Relaxed structures: amorphous Hf59Zr29Ta7Si5 oxide

A learned potential made each cell by melting and quenching, and DFT then relaxed it at 0 K.

A cell of the glass, with its volume free (Hf20O69Si2Ta2Zr10), relaxed in r2SCAN+rVV10:
103
Lattice="10.8179 0 0 0 10.8179 0 0 0 10.8179" pbc="T T T"
Hf 7.018 1.131 0.129
Hf 4.374 9.8 0.24
O 0.485 1.273 0.27
O 8.778 2.663 0.267
O 0.855 7.197 0.321
O 8.474 7.749 0.294
Zr 3.949 3.714 0.371
O 6.1 6.635 0.417
O 6.551 9.736 0.422
Hf 6.901 4.648 0.773
O 6.205 2.751 0.962
O 8.571 0.303 1.103
Hf 9.909 6.714 1.342
Zr 2.298 1.189 1.373
O 10.343 9.058 1.403
O 5.045 4.858 1.733
O 3.939 8.467 1.673
Hf 9.897 1.745 1.759
O 4.063 0.152 1.938
Zr 8.118 9.23 1.856
O 8.195 5.123 2.122
O 3.471 2.783 2.15
O 1.736 10.091 2.173
Hf 5.106 6.966 2.358
O 0.917 2.218 2.544
Si 0.253 9.736 2.689
O 0.441 6.255 2.826
O 6.561 8.353 2.845
O 3.245 6.208 2.912
O 9.042 7.602 2.968
O 8.626 2.495 3.133
O 10.228 0.224 3.18
Zr 3.448 9.678 3.515
Hf 4.249 4.118 3.599
Si 1.825 5.883 3.607
O 7.898 10.328 3.625
O 2.021 4.278 3.682
O 5.867 5.673 3.876
O 0.434 8.884 4.037
Zr 7.615 4.302 4.109
O 5.909 2.969 4.169
O 4.647 8.044 4.269
O 2.124 0.41 4.424
Zr 1.618 2.426 4.489
O 9.483 5.068 4.492
O 4.936 10.619 4.494
Hf 10.114 7.177 4.634
Hf 8.742 1.107 4.726
Hf 6.584 9.273 4.759
O 1.433 6.604 5.03
O 10.62 1.995 5.205
O 3.588 2.666 5.223
O 3.818 5.185 5.275
Hf 5.347 1.521 5.543
O 8.28 2.946 5.609
O 8.324 7.952 5.575
O 7.04 0.426 5.763
Hf 5.26 6.507 5.819
Hf 0.802 10.383 5.827
O 6.997 5.258 6.032
O 1.265 3.781 6.148
Zr 10.037 4.004 6.117
O 2.443 9.229 6.054
O 9.565 0.01 6.306
O 10.722 8.559 6.441
O 5.825 8.48 6.536
O 10.23 6.115 6.574
O 3.615 7.248 6.818
Hf 3.079 4.317 6.918
Hf 1.512 7.395 7.005
O 5.78 2.679 7.242
O 4.54 0.415 7.316
O 1.371 0.597 7.395
Hf 9.033 7.522 7.468
Zr 4.062 9.083 7.464
O 4.898 5.279 7.562
O 8.919 4.21 7.829
Hf 6.694 4.537 7.896
O 2.993 2.605 8.028
O 1.952 5.605 7.961
Hf 8.972 0.133 8.199
O 7.402 6.626 8.387
Ta 4.636 1.871 8.638
O 9.965 1.938 8.6
O 2.284 8.529 8.603
O 8.207 9.096 8.576
O 0.019 7.357 8.745
O 7.468 1.173 9.047
Zr 1.155 1.551 9.114
O 10.582 10.331 9.23
O 0.622 3.667 9.349
O 4.989 8.735 9.352
O 5.179 3.537 9.522
Ta 9.461 3.607 9.57
O 7.606 4.434 9.761
Hf 1.086 5.659 9.788
Hf 6.869 7.964 9.836
Zr 0.924 8.953 10.048
O 5.085 0.75 10.139
O 2.907 2.108 10.406
O 2.494 10.337 10.457
O 2.706 5.115 10.744
O 10.042 5.178 10.689

A cell of the glass, with its volume free (Hf19O65Si2Ta2Zr9), relaxed in r2SCAN+rVV10:
97
Lattice="10.743 0 0 0 10.743 0 0 0 10.743" pbc="T T T"
Zr 2.636 6.841 0.059
Si 8.155 8.925 0.243
O 2.585 9.298 0.29
Hf 3.647 3.678 0.55
O 4.642 7.399 0.549
O 8.663 7.372 0.649
O 0.579 7.572 0.617
Hf 6.438 6.326 0.665
Zr 9.212 3.549 0.764
O 10.37 5.06 1.118
O 2.398 5.253 1.239
O 8.131 10.127 1.299
Hf 6.172 0.689 1.37
O 4.999 9.837 1.379
O 5.054 2.34 1.547
O 7.718 4.859 1.496
O 5.115 4.975 1.599
O 1.63 0.392 1.703
O 10.247 2.182 1.763
O 7.705 2.258 1.762
Hf 1.476 9.064 2.062
Hf 9.953 6.659 2.184
O 2.799 7.56 2.257
O 6.544 7.439 2.36
O 2.769 3.322 2.523
Hf 6.34 3.655 2.464
Hf 4.76 8.153 2.65
O 10.474 8.534 2.894
Zr 8.808 0.836 2.982
Hf 1.278 2.076 3.053
O 6.706 0.398 3.261
Hf 2.8 5.308 3.286
O 10.694 0.554 3.644
O 0.94 6.101 3.601
O 9.102 5.995 3.854
O 4.38 6.498 4.007
O 1.957 9.501 3.968
O 4.895 9.417 4.229
O 0.198 3.253 4.259
O 8.675 9.926 4.314
O 6.046 3.741 4.356
O 8.305 1.994 4.641
O 2.471 1.352 4.651
Zr 10.725 9.683 4.871
O 2.902 4.267 4.985
Zr 6.8 9.967 5.031
Ta 10.495 6.146 5.143
Hf 3.206 10.221 5.433
O 10.116 7.858 5.652
Hf 9.928 2.601 5.821
O 5.882 0.73 5.884
Hf 6.65 2.646 5.891
Zr 5.053 6.741 5.908
Hf 2.8 2.73 6.226
O 6.521 8.137 6.24
O 3.725 8.398 6.235
O 10.296 0.606 6.258
O 10.003 4.854 6.438
O 1.467 9.582 6.449
O 1.357 6.194 6.46
O 8.285 3.358 6.842
O 4.81 2.949 6.882
O 6.289 5.221 6.928
O 0.854 2.849 6.968
O 3.391 0.79 7.056
O 8.314 9.9 7.101
O 3.881 6.195 7.346
Zr 2.2 7.793 7.477
Hf 0.906 4.749 7.838
O 6.874 1.762 7.911
O 2.738 3.969 7.938
Zr 10.222 10.357 8.031
Hf 7.278 8.647 8.069
Zr 8.014 4.949 8.204
Hf 4.966 1.193 8.276
Hf 4.699 4.598 8.34
O 8.451 6.957 8.32
O 0.287 8.401 8.315
O 5.605 9.843 8.415
O 9.258 1.085 9.017
O 9.963 5.062 9.105
O 1.404 6.328 9.131
O 3.403 8.071 9.061
Si 7.811 1.713 9.227
O 0.991 0.206 9.272
O 4.724 2.881 9.523
O 6.489 5.415 9.533
Hf 10.223 7.132 9.596
O 9.052 9.145 9.643
O 8.118 3.254 9.726
O 3.981 0.402 9.939
O 3.785 5.275 9.996
Hf 4.638 9.175 10.128
O 6.799 0.887 10.2
O 6.715 8.435 10.292
Ta 2.177 0.55 10.591
O 2.18 2.417 10.685

A cell of the glass, with its volume free (Hf20O67SiTa2Zr10), relaxed in r2SCAN+rVV10:
100
Lattice="10.6361 0 0 0 10.6361 0 0 0 10.6361" pbc="T T T"
Ta 2.054 4.848 0.046
Zr 5.242 9.78 0.237
Hf 7.224 1.637 0.287
O 3.893 5.378 0.256
O 0.126 9.007 0.359
O 0.241 4.228 0.529
Zr 7.449 7.159 0.537
O 5.276 3.136 0.66
O 9.28 6.112 0.703
O 1.516 6.583 0.713
O 3.318 8.966 0.757
O 6.293 5.52 1.075
Hf 3.534 2.222 1.314
O 6.768 10.5 1.305
Hf 10.467 0.279 1.357
O 1.869 0.72 1.445
Zr 4.27 6.943 1.508
Hf 10.489 7.444 1.65
O 4.381 0.432 1.847
O 8.591 8.268 1.834
O 2.362 3.826 1.856
O 5.94 8.164 1.948
O 9.987 2.169 1.98
O 7.284 2.517 2.09
Hf 0.524 3.66 2.664
Zr 6.008 4.166 2.703
Hf 2.826 9.864 2.728
O 9.011 0.063 2.771
O 0.776 9.371 2.77
O 2.952 7.634 2.926
Hf 7.356 9.384 2.963
O 4.439 2.825 3.053
O 4.392 5.528 3.066
Hf 8.533 1.957 3.536
O 7.058 5.632 3.618
O 9.393 4.175 3.739
O 10.074 7.249 3.679
O 1.124 5.394 3.765
O 2.953 0.839 4.014
Zr 5.148 1.209 4.005
O 4.734 9.709 3.995
O 7.094 0.425 4.216
O 0.875 2.49 4.184
O 6.646 2.925 4.391
Zr 2.992 6.001 4.452
Hf 0.415 8.741 4.708
O 7.355 8.562 4.825
Ta 10.046 5.555 4.924
O 2.427 9.023 4.984
O 4.601 7.405 5.109
Zr 6.578 6.646 5.197
O 3.081 4.087 5.304
Si 4.053 8.939 5.267
O 9.941 10.169 5.257
Zr 2.396 2.169 5.44
O 8.621 1.948 5.576
O 4.609 1.646 5.862
O 8.526 6.186 5.95
O 0.5 7.088 5.963
O 5.651 4.785 6.07
Hf 8.154 10.455 6.11
O 0.088 4.366 6.191
Hf 6.744 3.017 6.476
O 2.945 6.257 6.606
O 4.37 9.483 6.746
O 1.005 1.565 6.84
Hf 9.879 2.628 7.006
O 6.672 0.945 7.069
Hf 3.953 4.46 7.211
O 6.458 7.272 7.229
O 8.664 8.939 7.323
O 8.261 3.762 7.509
O 3.153 2.559 7.56
O 9.208 0.728 7.734
Hf 1.314 6.769 7.816
Hf 4.852 0.792 7.941
Zr 8.336 7.055 7.939
O 5.499 3.185 8.189
Hf 4.807 7.78 8.258
O 0.522 8.642 8.43
O 10.091 6.024 8.511
O 4.808 5.695 8.569
Zr 1.662 1.863 8.81
O 2.034 5.06 8.778
O 2.835 7.84 8.803
O 5.493 9.599 8.838
O 10.547 3.05 8.893
O 3.063 0.204 9.039
Hf 9.533 9.865 9.034
O 7.522 5.801 9.413
O 0.605 0.349 9.705
O 8.268 8.316 9.677
Hf 9.367 4.558 9.782
Hf 1.911 9.339 9.836
O 5.598 1.044 9.9
Hf 5.847 4.532 9.888
O 2.676 2.917 10.206
O 7.738 3.42 10.159
O 5.418 7.669 10.274
O 8.881 0.509 10.57

A cell of the glass, with its volume free (Hf19O67Si2Ta2Zr10), relaxed in r2SCAN+rVV10:
100
Lattice="10.8384 0 0 0 10.8384 0 0 0 10.8384" pbc="T T T"
O 6.828 1.044 0.105
O 6.189 4.602 0.093
O 0.907 4.503 0.334
Hf 3.786 8.911 0.456
O 7.134 6.98 0.588
O 2.336 10.566 0.59
Si 6.183 10.547 0.791
O 10.294 8.547 0.943
O 4.604 2.077 1.046
Hf 8.823 1.024 1.255
O 2.029 2.423 1.281
O 10.696 0.373 1.405
Hf 9.029 7.092 1.367
O 4.568 7.249 1.424
O 2.284 8.199 1.702
O 4.76 10.443 1.668
Hf 5.966 5.731 1.759
O 7.449 10.228 1.794
Ta 3.274 1.084 1.897
Hf 0.793 9.503 2.113
O 8.74 2.586 2.331
O 2.914 5.021 2.308
O 10.544 6.148 2.283
Zr 1.008 4.573 2.634
O 7.771 5.777 2.675
O 6.086 3.861 2.97
Hf 3.24 6.913 3.021
O 2.036 0.089 3.191
O 8.934 8.058 3.267
O 3.646 2.085 3.52
O 0.759 2.832 3.495
Hf 8.112 3.961 3.489
Hf 7.739 9.656 3.691
O 4.94 5.988 3.765
O 0.543 8.699 3.959
O 9.081 0.196 4.121
O 1.505 6.215 4.078
O 6.307 8.224 4.087
O 9.877 4.754 4.181
Hf 10.246 6.834 4.288
Zr 4.642 3.76 4.444
O 3.477 8.392 4.459
O 6.385 10.734 4.639
Zr 1.904 1.865 4.698
O 2.736 4.103 5.094
O 3.527 0.041 5.274
Hf 6.445 6.582 5.273
Hf 5.082 9.481 5.324
Hf 1.903 9.568 5.323
O 0.686 0.386 5.43
O 7.816 3.561 5.41
O 8.42 6.44 5.449
O 5.667 4.811 5.866
Zr 9.572 0.724 5.992
O 4.999 2.323 6.082
O 10.4 2.82 6.113
Zr 1.987 5.738 6.113
O 10.829 5.969 6.191
Hf 9.295 4.672 6.389
O 1.658 7.872 6.454
O 5.861 7.889 6.612
O 2.244 2.116 6.771
O 9.518 9.733 6.855
O 7.957 1.613 7.017
Hf 6.516 3.267 7.061
O 3.645 6.341 7.141
Zr 3.819 0.886 7.272
O 2.344 10.161 7.35
O 5.134 10.16 7.253
O 7.682 4.963 7.743
Zr 0.671 2.822 7.788
O 1.826 4.681 8.001
O 10.301 1.18 8.273
O 10.176 4.334 8.284
O 4.935 4.064 8.369
Zr 1.862 8.484 8.391
Zr 5.932 8.78 8.541
O 7.429 10.159 8.538
O 10.712 7.437 8.619
Hf 9.334 9.038 8.694
Ta 3.811 5.56 8.809
O 7.788 7.673 8.809
Hf 8.215 1.16 8.991
O 6.96 2.732 9.04
O 4.366 1.39 9.099
O 5.352 6.63 9.234
O 3.709 8.805 9.325
O 0.564 9.708 9.299
Zr 0.278 5.701 9.466
Hf 7.355 5.848 9.607
O 2.26 6.618 9.604
O 1.437 2.29 9.7
Hf 5.259 2.818 10.149
Hf 0.292 0.584 10.228
O 9.203 10.478 10.183
O 3.403 4.036 10.312
O 9.469 2.015 10.526
O 9.276 5.885 10.461
O 5.805 9.359 10.618
Si 2.016 3.363 10.809

A cell of the glass, with its volume free (Hf19O68SiTa4Zr9), relaxed in r2SCAN+rVV10:
101
Lattice="10.7395 0 0 0 10.7395 0 0 0 10.7395" pbc="T T T"
O 4.326 4.773 0.003
Hf 0.822 3.147 0.082
O 4.964 9.672 0.073
O 0.044 7.535 0.225
Zr 9.464 9.419 0.16
Hf 2.727 0.598 0.42
O 9.218 5.121 0.417
O 4.531 1.491 0.469
O 0.177 10.672 0.627
Hf 6.403 0.367 0.681
O 2.396 8.427 0.763
O 9.784 2.529 0.903
O 5.439 7.218 0.937
O 6.792 2.309 1.24
Hf 1.618 6.524 1.227
Ta 8.197 3.62 1.421
O 1.52 4.504 1.377
O 8.346 0.061 1.509
O 1.531 1.844 1.632
Hf 9.167 6.732 1.719
Hf 4.181 8.612 1.729
Hf 4.787 5.392 1.825
O 6.725 4.858 2.05
O 9.522 8.76 2.151
O 3.429 10.515 2.191
O 3.284 6.664 2.342
Zr 10.187 0.927 2.355
O 6.033 9.91 2.366
O 4.001 3.607 2.513
O 0.309 6.933 2.728
O 8.993 4.952 2.875
O 7.631 7.307 2.967
O 8.669 2.518 3.108
Hf 2.058 3.328 3.145
Hf 7.82 9.384 3.193
O 0.845 10.156 3.408
O 4.276 8.65 3.758
O 0.409 2.133 3.942
O 8.972 0.168 3.977
O 5.705 1.428 3.957
O 2.991 1.634 4.049
O 0.793 4.716 4.015
O 5.067 5.487 3.958
Hf 4.325 10.726 3.991
Zr 7.166 5.568 4.103
Ta 0.46 8.394 4.087
Hf 9.84 3.784 4.429
Hf 4.805 3.261 4.483
O 6.82 3.607 4.738
O 2.969 4.222 4.847
Zr 7.591 1.47 4.852
O 1.899 7.336 4.872
O 9.566 8.139 4.915
O 6.86 9.75 4.948
Hf 4.27 7.103 5.048
Zr 1.435 0.655 5.187
O 8.82 5.437 5.331
O 6.38 6.839 5.484
O 3.157 10.434 5.691
O 9.112 2.403 5.828
O 0.543 9.682 5.849
Hf 1.737 5.364 5.966
O 4.344 2.512 6.199
O 10.707 4.286 6.345
O 4.823 8.552 6.313
Hf 6.895 8.486 6.494
O 6.878 1.113 6.724
O 3.552 6.245 6.692
Si 9.448 5.666 6.82
O 1.2 1.796 6.892
O 0.111 6.572 6.903
Hf 10.254 8.55 7.12
O 8.509 9.627 7.237
O 8.549 7.037 7.449
Hf 10.179 2.688 7.597
Zr 3.191 2.443 7.749
Zr 3.729 9.549 7.74
O 2.344 4.447 7.755
O 1.817 8.371 7.76
O 8.809 4.574 7.885
O 4.016 0.673 8.186
O 6.096 9.43 8.162
Ta 7.492 0.344 8.273
O 9.147 1.21 8.525
O 4.675 3.683 8.555
Zr 3.773 5.67 8.726
O 6.165 6.314 8.976
O 4.097 7.835 9.047
O 10.478 9.049 9.073
O 0.058 3.658 9.155
Zr 8.015 5.663 9.437
O 6.475 1.389 9.514
Ta 1.54 8.33 9.632
O 2.381 10.046 9.596
O 2.287 2.159 9.87
O 2.096 6.375 9.886
Hf 6.037 8.165 9.918
O 7.56 9.867 10.077
Hf 5.428 3.053 10.273
O 7.241 4.001 10.283
O 8.072 7.43 10.684

A cell of the glass, with its volume free (Hf20O67Si2Ta2Zr9), relaxed in r2SCAN+rVV10:
100
Lattice="10.6989 0 0 0 10.6989 0 0 0 10.6989" pbc="T T T"
O 7.88 7.199 0.07
O 3.798 0.123 0.18
O 5.704 1.94 0.323
O 8.358 2.246 0.264
Hf 5.892 7.65 0.461
O 2.587 8.526 0.475
O 6.688 9.613 0.483
Zr 3.602 2.331 0.706
O 1.686 5.929 0.735
O 1.194 0.728 0.887
Si 7.031 2.614 1.079
O 2.006 3.525 1.131
Hf 0.919 7.645 1.408
O 7.093 4.21 1.676
Hf 8.56 5.733 1.704
O 4.862 6.275 1.732
O 9.258 9.844 1.673
Hf 3.283 9.897 1.937
O 4.429 3.652 2.074
Zr 2.984 5.149 2.244
O 4.818 8.703 2.165
O 7.185 7.293 2.342
Zr 0.038 0.341 2.446
O 3.489 1.226 2.418
O 9.834 7.26 2.362
O 6.889 1.976 2.622
O 1.365 9.321 2.71
O 9.752 2.056 2.788
O 9.662 4.666 2.97
O 2.233 7.006 3.045
Hf 8.546 8.6 3.303
Zr 5.912 4.031 3.459
Hf 5.454 7.161 3.532
O 2.007 4.186 3.871
Zr 0.064 3.498 4.047
O 1.157 1.091 4.102
Hf 8.224 1.542 4.131
O 4.305 5.443 4.094
O 6.668 8.953 4.144
O 3.491 10.064 4.126
O 9.339 10.433 4.173
O 6.851 5.697 4.28
Hf 3.175 1.492 4.367
Hf 2.317 8.216 4.673
O 4.728 2.953 4.752
O 7.406 3.295 4.901
O 8.975 7.705 4.974
O 4.351 7.985 5.221
Hf 5.351 9.88 5.31
O 6.767 0.741 5.362
O 9.773 2.144 5.35
O 10.11 4.843 5.624
O 1.072 9.38 5.613
O 2.318 2.615 5.8
Hf 3.229 4.583 5.79
O 1.843 6.443 5.768
Hf 0.118 0.4 5.852
O 4.265 0.836 6.012
Hf 7.965 5.115 6.007
Hf 5.965 2.352 6.424
Hf 8.282 8.403 6.702
O 7.101 6.756 6.837
O 6.177 9.132 6.938
O 9.101 10.42 6.921
O 4.459 5.743 7.019
Ta 0.48 5.774 6.97
O 6.666 4.113 7.114
O 4.211 3.376 7.201
O 10.069 7.341 7.27
O 1.058 1.097 7.486
O 1.806 4.46 7.479
Zr 3.092 1.713 7.575
Hf 5.13 7.48 7.694
O 8.399 2.123 7.899
O 9.118 5.05 7.952
O 3.121 7.886 7.989
Si 8.587 0.579 8.226
O 5.501 1.713 8.295
O 3.792 10.599 8.365
O 8.39 8.367 8.71
Zr 5.282 4.521 8.755
O 7.338 10.585 8.946
O 0.694 6.028 8.967
O 1.28 9.875 9.159
Hf 9.472 6.74 9.314
Ta 2.94 9.151 9.335
Hf 8.746 3.545 9.388
O 5.565 6.454 9.386
O 9.603 0.266 9.484
O 2.557 2.171 9.506
O 0.089 3.063 9.578
O 5.003 8.795 9.578
Hf 5.506 0.208 9.681
Zr 0.761 1.092 9.663
O 6.883 4.076 9.781
Zr 1.656 4.418 9.903
O 3.725 4.281 10.015
Hf 8.528 9.388 10.477
O 10.355 8.107 10.551
O 9.4 5.136 10.687
